Relaxed structures: amorphous Ge25As9Se66

A learned potential made each cell by melting and quenching, and set its density. DFT then relaxed only the atoms.

A cell of the glass (As8Ge20Se53), relaxed in r2SCAN-D3:
81
Lattice="13.7728 0 0 0 13.7728 0 0 0 13.7728" pbc="T T T"
As 4.052 5.36 0.234
Se 0.475 6.223 0.249
As 1.043 0.981 0.379
Se 7.282 13.554 0.672
Se 5.049 7.525 0.811
Ge 6.964 6.168 1.101
Se 9.002 7.392 1.239
Se 13.258 2.493 1.329
Se 2.196 5.495 1.735
Ge 5.282 12.788 1.689
Se 12.528 5.914 1.785
Se 1.717 11.456 2.105
Ge 1.978 0.018 2.503
Se 6.648 4.258 2.46
Se 11.779 9.648 2.591
Se 5.74 10.669 2.651
Se 4.234 0.569 3.124
Ge 12.93 7.683 3.339
Se 1.445 8.311 3.352
Ge 13.671 2.635 3.658
Se 9.016 12.066 3.998
Se 7.428 0.968 4.134
Se 4.544 6.968 4.234
As 1.089 10.525 4.236
Ge 10.229 10.06 4.346
Se 0.697 0.541 4.422
Se 1.205 4.411 4.558
Ge 6.057 5.15 4.586
Se 11.633 3.257 4.655
Se 8.847 8.167 4.702
As 6.792 11.483 4.667
Se 3.214 10.564 5.446
Se 12.243 7.009 5.509
As 6.957 9.188 5.701
Se 4.94 3.542 5.902
As 13.022 4.77 5.938
Se 8.049 5.39 5.892
Se 11.663 10.367 6.267
Ge 7.808 1.193 6.352
Se 3.729 6.765 6.453
Se 10.001 0.369 6.82
Ge 7.128 3.463 6.913
As 2.541 8.841 6.964
Se 7.863 10.294 7.679
Ge 10.116 9.719 7.912
Se 6.29 0.231 7.998
Se 1.43 3.483 8.186
Se 10.211 7.385 8.552
Se 11.274 3.628 8.669
Se 4.148 9.366 8.703
Ge 10.596 1.321 8.871
Se 0.467 10.706 9.103
Se 7.258 3.857 9.237
Se 12.743 0.411 9.375
Ge 13.334 2.711 9.418
Se 3.1 2.635 9.637
Se 10.566 11.317 9.615
Ge 7.117 1.553 9.774
Se 0.164 6.802 9.857
Ge 2.707 10.717 10.019
Se 3.139 13.023 10.132
Ge 11.639 7.024 10.389
Se 9.201 0.928 10.741
Ge 0.345 9.018 10.71
Se 6.715 11.729 11.087
Se 8.26 8.631 11.411
Se 5.554 1.655 11.58
Ge 10.068 10.15 11.564
Se 13.654 3.42 11.665
Ge 2.238 3.5 11.704
Ge 4.931 13.129 11.691
Se 10.69 5.386 11.764
Se 2.98 5.781 11.904
Se 12.045 8.771 12.09
Se 2.156 9.543 12.077
Se 7.274 5.143 12.737
Ge 8.986 6.748 12.715
Se 9.854 11.681 13.314
As 7.454 11.369 13.436
Se 3.019 2.29 13.611
Se 3.83 12.263 13.625

A cell of the glass (As6Ge20Se52), relaxed in r2SCAN-D3:
78
Lattice="13.6119 0 0 0 13.6119 0 0 0 13.6119" pbc="T T T"
Se 3.417 5.254 0.02
Ge 3.853 7.681 0.197
Se 9.577 12.423 0.394
Se 1.671 8.638 0.574
Se 13.413 13.446 0.743
Ge 11.136 0.588 0.895
Se 5.14 1.827 1.425
Se 5.474 8.057 1.854
Ge 5.366 13.107 1.978
Se 8.167 3.689 2.632
Se 10.236 8.396 2.664
Se 1.822 9.588 2.687
Se 1.219 5.874 3.008
Se 7.506 13.26 3.077
Ge 6.746 1.907 3.181
Se 10.97 0.894 3.259
Se 2.058 2.174 3.495
Se 3.737 12.444 3.528
Se 11.697 4.728 3.59
Ge 4.349 7.37 3.843
Ge 10.077 3.058 3.863
Ge 10.773 6.894 4.238
Ge 2.5 4.346 4.33
Se 4.783 5.055 4.291
As 1.976 7.758 4.265
Se 7.009 9.796 4.582
As 12.049 9.946 4.69
Se 13.476 13.031 4.936
Se 5.476 2.038 5.172
As 5.031 13.281 5.407
Ge 1.467 1.087 5.542
Se 12.629 7.793 5.529
Se 5.112 8.854 5.566
Se 9.122 6.654 5.984
Ge 8.622 8.971 6.114
Se 10.211 10.721 6.093
As 0.411 11.034 6.134
Se 9.659 2.948 6.239
Se 2.105 4.284 6.688
Se 0.333 2.758 6.811
Se 3.194 0.157 6.906
Se 9.884 0.761 6.988
Se 7.766 13.373 7.19
Se 7.449 9.136 8.244
Se 13.026 11.952 8.161
Se 5.698 2.908 8.997
Se 11.168 8.487 8.966
Ge 6.882 0.843 9.146
Se 8.586 5.225 9.417
Se 1.238 8.754 9.374
Ge 12.88 10.016 9.476
Ge 9.231 9.718 9.634
As 0.049 6.65 9.764
Se 9.718 12.054 9.851
Se 11.879 3.958 10.047
Se 2.032 5.219 9.989
Ge 2.983 0.354 10.245
Se 5.406 12.823 10.209
Se 12.74 0.648 10.586
Ge 7.382 3.537 10.588
Se 8.587 1.476 10.66
Se 10.291 5.445 10.98
Ge 4.857 5.425 11.472
Se 2.176 11.894 11.504
Se 4.926 7.954 11.777
Ge 12.364 2.586 11.91
Se 12.542 10.57 11.947
Se 8.863 9.305 11.966
Ge 10.167 11.274 12.038
Ge 0.121 12.735 12.099
Se 13.355 6.827 12.176
Se 3.543 1.59 12.332
Ge 1.393 5.143 12.254
As 5.652 0.532 12.428
Se 6.764 4.351 12.687
Se 0.651 3.136 13.231
Se 10.514 2.582 13.386
Se 5.299 11.972 13.559

A cell of the glass (As8Ge20Se53), relaxed in r2SCAN-D3:
81
Lattice="13.7728 0 0 0 13.7728 0 0 0 13.7728" pbc="T T T"
Se 0.651 8.052 0.144
Se 10.194 10.097 0.097
Se 3.731 5.452 0.271
Se 4.782 1.609 0.743
Se 6.175 10.522 0.715
Ge 0.699 10.339 0.818
Ge 2.483 1.172 1.043
Se 7.358 7.223 0.982
Se 2.882 11.277 1.124
As 11.162 4.381 1.181
As 5.219 8.411 1.418
Se 1.202 2.969 1.943
Se 9.153 3.555 2.246
Se 2.456 13.068 2.559
Se 13.125 10.749 2.757
Se 10.355 13.597 2.847
Se 1.477 7.379 3.143
As 10.131 7.322 3.375
Se 8.995 9.457 3.406
Ge 10.244 2.063 3.743
Se 4.524 5.275 3.772
Se 5.057 8.845 3.796
Ge 0.141 9.046 4.179
Se 4.322 1.666 4.494
Se 12.284 3 4.596
As 3.473 7.256 4.662
Se 6.968 12.17 4.833
Ge 9.127 13.089 4.822
Se 8.885 6.014 4.935
Se 11.792 7.999 5.143
Se 1.584 4.152 5.393
Se 8.83 1.583 5.615
As 3.96 3.804 5.624
Ge 9.806 9.591 5.626
Se 0.933 9.532 6.336
As 2.09 11.744 6.303
Se 10.478 11.735 6.369
Se 4.131 0.414 6.49
Ge 6.587 0.005 6.731
Ge 8.487 7.614 6.693
As 11.346 3.183 6.841
Se 6.104 7.662 6.956
As 0.527 0.969 7.06
Se 3.778 10.308 7.404
Ge 1.156 4.33 7.712
Se 12.035 1.089 7.834
Se 12.656 4.951 7.85
Se 2.661 6.147 8.122
Se 1.012 12.679 8.219
Se 6.313 4.093 8.398
Se 6.94 11.887 8.611
Se 1.628 2.279 8.774
Ge 6.598 6.392 8.917
Se 9.01 6.744 8.872
Se 4.709 11.206 9.297
Se 8.882 1.48 9.885
Se 5.33 1.059 10.299
Ge 6.937 2.839 10.326
Ge 2.932 6.921 10.366
Se 1.961 9.133 10.407
Ge 7.313 13.549 10.411
Se 10.624 11.867 10.492
Se 11.903 8.177 10.718
Se 5.308 7.19 10.788
Se 3.443 3.353 11.169
Se 9.881 4.829 11.308
Se 8.063 8.971 11.252
Ge 10.292 9.771 11.45
Ge 0.038 9.062 11.829
Ge 2.407 5.241 12.104
Se 0.098 4.806 12.346
Se 7.155 3.989 12.378
Se 13.453 11.279 12.638
Se 7.57 12.795 12.601
Se 1.202 0.805 12.838
Ge 10.04 12.706 12.818
Ge 4.863 3.539 13.075
Se 10.236 5.92 13.301
Ge 0.121 2.77 13.611
Ge 7.931 9.216 13.598
Se 11.569 2.364 13.732

A cell of the glass (As8Ge20Se54), relaxed in r2SCAN-D3:
82
Lattice="13.8332 0 0 0 13.8332 0 0 0 13.8332" pbc="T T T"
Se 8.598 4.762 0.003
Se 12.371 3.16 0.518
Se 12.765 13.227 0.621
Se 3.679 10.342 1.103
Se 5.597 2.927 1.239
As 0.275 5.714 1.332
Se 2.135 1.754 1.361
Ge 5.371 8.683 1.351
As 8.699 7.931 1.723
Se 0.842 7.979 1.753
As 12.165 1.259 2.018
Se 4.469 6.628 2.118
As 3.505 3.525 2.313
Se 7.108 9.458 2.752
Se 5.68 13.22 2.818
As 0.517 1.853 3.113
Se 10.561 8.475 3.132
Ge 5.943 1.711 3.233
Ge 2.568 7.446 3.253
Se 8.159 1.996 4.03
Se 0.88 13.485 3.993
Se 10.401 12.637 4.08
As 10.156 6.485 4.382
Se 4.215 2.72 4.509
Se 12.336 5.59 4.605
Se 2.029 5.65 4.735
Se 2.852 9.301 4.673
Se 6.364 12.53 4.947
Ge 8.45 13.668 4.998
Se 0.554 9.198 5.309
Se 5.59 6.762 5.66
Ge 0.235 6.855 5.73
Se 12.409 1.774 6.012
Ge 11.271 13.526 6.102
As 0.561 0.407 6.26
Ge 9.944 7.676 6.518
Se 8.334 9.391 6.666
Se 11.858 9.031 6.92
Se 13.125 12.268 6.914
Se 6.047 1.779 7.139
Ge 6.352 8.295 7.289
Se 9.23 13.799 7.26
Se 7.31 3.677 7.63
Ge 5.603 5.328 7.564
Se 5.063 10.256 7.669
Se 0.399 6.242 8.036
Se 3.488 4.382 8.076
Se 10.187 6.117 8.303
Ge 12.217 7.332 8.584
Ge 4.457 2.37 8.822
Se 1.004 9.926 9.008
Se 6.431 6.86 9.168
Se 2.975 0.563 9.254
Se 11.584 11.869 9.691
Ge 5.994 10.787 9.797
Se 6.613 13.055 9.996
As 0.191 11.905 10.177
Se 8.015 9.571 10.268
Se 12.059 7.993 10.815
Ge 4.708 0.298 10.907
Se 5.506 2.527 10.947
Se 12.059 1.291 11.027
Se 10.334 3.656 10.988
Ge 0.431 8.869 11.043
Se 4.114 10.267 11.1
Se 0.665 3.982 11.17
Se 8.999 5.663 11.67
Se 2.084 7.378 11.79
Se 10.605 11.617 11.773
Se 0.338 10.85 12.343
Ge 0.136 2.002 12.549
Ge 7.726 9.552 12.63
Ge 0.716 5.693 12.747
Ge 11.184 13.713 12.718
Se 3.842 13.569 13.029
Ge 4.725 11.38 13.093
Ge 10.15 3.1 13.243
Se 6.216 7.795 13.15
Se 7.03 11.64 13.469
Se 12.418 6.424 13.553
Se 9.292 0.954 13.7
Se 9.761 9.18 13.767

A cell of the glass (As6Ge20Se52), relaxed in r2SCAN-D3:
78
Lattice="13.6119 0 0 0 13.6119 0 0 0 13.6119" pbc="T T T"
Se 9.389 12.368 0.05
Se 1.194 2.905 0.154
Se 13.409 1.14 1.004
Ge 5.322 7.488 1.009
Ge 11.529 12.357 1.341
Se 9.204 5.331 1.4
Se 6.929 2.009 1.509
Se 5.142 5.2 1.659
Ge 12.911 9.666 2.008
Ge 7.26 4.279 2.262
Se 13.293 7.34 2.307
Se 7.215 11.9 2.468
Se 4.349 9.06 2.577
Se 1.131 10.996 2.812
Se 10.924 10.462 2.938
Se 2.893 0.645 3.01
Ge 12.832 2.056 3.13
Ge 7.646 0.496 3.187
Se 10.553 2.752 3.379
Se 0.572 3.977 3.476
As 5.238 11.883 3.907
Se 7.814 7.758 3.966
Se 9.693 0.775 4.346
As 4.318 2.055 4.306
Ge 5.621 8.539 4.468
Se 7.541 3.937 4.617
Ge 13.3 7.228 4.705
Se 13.026 0.496 4.934
Ge 0.702 10.523 5.047
Ge 1.739 0.319 5.093
Se 6.055 0.34 5.081
As 13.027 4.86 5.405
Ge 7.046 6.085 5.455
Se 4.739 6.662 5.605
Se 11.33 8.036 5.693
Se 1.529 8.388 5.698
Se 5.862 10.506 5.777
Ge 11.939 10.343 5.945
Se 9.675 11.168 6.158
Se 2.95 1.995 6.258
Se 2.131 11.949 6.31
Se 1.049 5.123 7.143
Se 7.889 6.321 7.649
Se 12.539 10.822 8.255
Ge 10.178 10.783 8.45
Se 5.975 5.288 8.593
Se 0.275 1.587 8.719
Se 8.385 2.381 8.788
As 4.245 10.068 8.761
Se 5.207 12.302 8.804
Ge 0.009 3.942 8.928
Se 11.355 4.57 9.141
As 11.756 0.506 9.181
Se 9.616 8.813 9.614
Se 5.886 8.719 9.85
Se 9.092 12.454 9.775
Ge 10.463 2.506 9.938
Se 1.727 12.291 9.905
Ge 7.243 3.954 10.096
Se 2.478 10.157 10.428
Se 1.242 4.747 10.801
Ge 4.914 12.945 11.044
Se 8.441 5.705 11.177
Se 11.072 9.518 11.409
Se 12.29 13.341 11.397
Se 2.72 0.087 11.505
Se 5.668 2.983 11.61
Ge 10.427 11.839 11.639
Se 6.573 0.839 11.828
As 13.21 3.593 12.119
Ge 5.57 9.21 12.123
Se 9.943 2.314 12.316
Ge 9.815 4.614 12.785
Se 5.612 11.466 12.774
Se 3.735 7.887 12.915
Se 12.002 5.536 12.971
Se 12.919 10.665 13.489
Se 7.263 8.34 13.594

A cell of the glass (As8Ge20Se53), relaxed in r2SCAN-D3:
81
Lattice="13.7728 0 0 0 13.7728 0 0 0 13.7728" pbc="T T T"
Se 0.823 2.503 0.122
As 13.583 9.102 0.073
Se 2.926 10.269 0.357
Se 8.621 7.46 0.666
Ge 3.807 8.066 0.715
As 10.533 11.057 0.673
As 4.886 11.675 0.71
Se 12.918 11.279 0.814
Se 2.769 2.984 1.325
Se 12.411 7.618 1.543
Ge 10.364 8.777 1.67
Se 6.437 10.153 1.795
Se 9.299 2.012 2.386
Se 5.679 2.276 2.449
Se 9.761 12.295 2.53
Se 3.61 12.599 2.532
Se 4.725 5.525 3.05
Se 13.734 0.708 3.231
As 4.293 7.897 3.152
Se 13.151 2.966 3.511
Ge 5.072 0.265 3.653
Se 1.942 7.79 3.671
Ge 7.558 2.899 3.762
Se 8.104 5.214 3.766
Ge 10.859 2.675 4.013
Se 9.86 8.7 3.992
Ge 10.401 10.943 4.391
Se 6.999 12.917 4.442
Se 12.713 11.235 4.805
Se 10.166 4.79 4.903
Ge 12.741 13.592 5.193
Se 4.089 4.983 5.303
Se 10.679 0.918 5.628
Ge 2.282 6.503 5.615
Se 4.072 0.811 5.735
Se 7.547 2.539 6.123
Se 0.073 5.812 6.21
Ge 6.371 0.49 6.297
Se 9.324 11.662 6.41
Se 8.532 7.61 6.836
Se 5.753 10.097 7.1
Se 0.133 0.071 7.228
Ge 8.1 9.869 7.387
Se 2.821 7.733 7.584
Se 2.955 3.445 7.692
Ge 0.655 7.018 8.153
Se 12.85 8.804 8.265
As 12.315 12.338 8.271
Se 3.067 12.498 8.49
Se 6.874 13.591 8.508
Ge 5.323 11.803 8.672
Se 10.728 0.133 9.229
Ge 8.803 7.447 9.188
Ge 1.773 3.827 9.52
Se 8.79 9.788 9.68
Se 10.672 6.151 9.811
Se 0.335 1.988 10.186
Se 8.715 2.636 10.18
Se 0.571 5.777 10.181
Se 7.133 6.195 10.318
Ge 13.604 9.718 10.322
Se 13.538 12.089 10.324
Ge 2.987 11.617 10.685
Se 2.11 9.372 10.818
Ge 9.009 4.859 10.925
Se 5.296 11.006 10.921
As 10.604 12.876 11.422
Se 3.5 3.368 11.452
Se 8.126 12.946 11.662
Ge 1.831 1.618 11.932
Se 12.208 8.675 11.931
Ge 9.232 2.179 12.452
Se 2.422 13.141 12.517
As 5.402 7.616 12.707
Se 11.223 0.927 12.832
Se 9.429 4.401 13.234
Se 7.584 0.711 13.343
As 7.258 9.17 13.488
Ge 3.507 4.698 13.577
Se 5.801 5.398 13.647
Se 2.076 6.573 13.7
